Relaxed crystal structures

Cu2WTe4 (I-42m), relaxed in rev-vdW-DF2:
{"group": "I-42m", "cell": {"a": 5.737, "c": 11.795}, "sites": [["W", "2a", 0, 0, 0], ["Cu", "4c", 0, 0.5, 0], ["Te", "8i", 0.2508, 0.2508, 0.1358]]}

MgAl2Te4 (P63mc), relaxed in rev-vdW-DF2:
{"group": "P6_3mc", "cell": {"a": 4.24, "c": 27.976}, "sites": [["Mg", "2b", "1/3", "2/3", 0.25], ["Al", "2a", 0, 0, 0.3959], ["Al", "2b", "1/3", "2/3", 0.6041], ["Te", "2a", 0, 0, 0.3051], ["Te", "2b", "1/3", "2/3", 0.4388], ["Te", "2b", "1/3", "2/3", 0.6949], ["Te", "2b", "1/3", "2/3", 0.0611]]}

Al2ZrTe4 (R3m), relaxed in rev-vdW-DF2:
{"group": "R3m", "cell": {"a": 4.045, "c": 44.344}, "sites": [["Zr", "3a", 0, 0, 0], ["Al", "3a", 0, 0, 0.4318], ["Al", "3a", 0, 0, 0.2348], ["Te", "3a", 0, 0, 0.373], ["Te", "3a", 0, 0, 0.2937], ["Te", "3a", 0, 0, 0.1277], ["Te", "3a", 0, 0, 0.8723]]}

Al2TiTe4 (R3m), relaxed in rev-vdW-DF2:
{"group": "R3m", "cell": {"a": 4.003, "c": 43.778}, "sites": [["Ti", "3a", 0, 0, 0], ["Al", "3a", 0, 0, 0.4302], ["Al", "3a", 0, 0, 0.2364], ["Te", "3a", 0, 0, 0.3707], ["Te", "3a", 0, 0, 0.2959], ["Te", "3a", 0, 0, 0.127], ["Te", "3a", 0, 0, 0.8729]]}

Ga2ZrTe4 (R3m), relaxed in rev-vdW-DF2:
{"group": "R3m", "cell": {"a": 4.064, "c": 44.325}, "sites": [["Zr", "3a", 0, 0, 0], ["Ga", "3a", 0, 0, 0.4331], ["Ga", "3a", 0, 0, 0.2336], ["Te", "3a", 0, 0, 0.3726], ["Te", "3a", 0, 0, 0.2941], ["Te", "3a", 0, 0, 0.129], ["Te", "3a", 0, 0, 0.8709]]}

ScAl2Te4 (P63mc), relaxed in rev-vdW-DF2:
{"group": "P6_3mc", "cell": {"a": 4.163, "c": 28.684}, "sites": [["Sc", "2b", "1/3", "2/3", 0.25], ["Al", "2a", 0, 0, 0.3982], ["Al", "2b", "1/3", "2/3", 0.6016], ["Te", "2a", 0, 0, 0.307], ["Te", "2b", "1/3", "2/3", 0.441], ["Te", "2b", "1/3", "2/3", 0.6929], ["Te", "2b", "1/3", "2/3", 0.0588]]}

Cu2WTe4 (P-421c), relaxed in rev-vdW-DF2:
{"group": "P-42_1c", "cell": {"a": 12.834, "c": 12.861}, "sites": [["W", "2a", 0, 0, 0], ["W", "8e", 0.403, 0.799, -0.0012], ["Cu", "4d", 0, 0.5, 0.012], ["Cu", "8e", 0.2026, 0.899, 0.007], ["Cu", "8e", 0.6022, 0.6994, -0.014], ["Te", "8e", 0.1511, 0.0556, 0.1212], ["Te", "8e", 0.5616, 0.853, 0.11], ["Te", "8e", 0.9446, 0.6541, 0.1275], ["Te", "8e", 0.3567, 0.4435, 0.1227], ["Te", "8e", 0.7373, 0.2435, 0.1376]]}
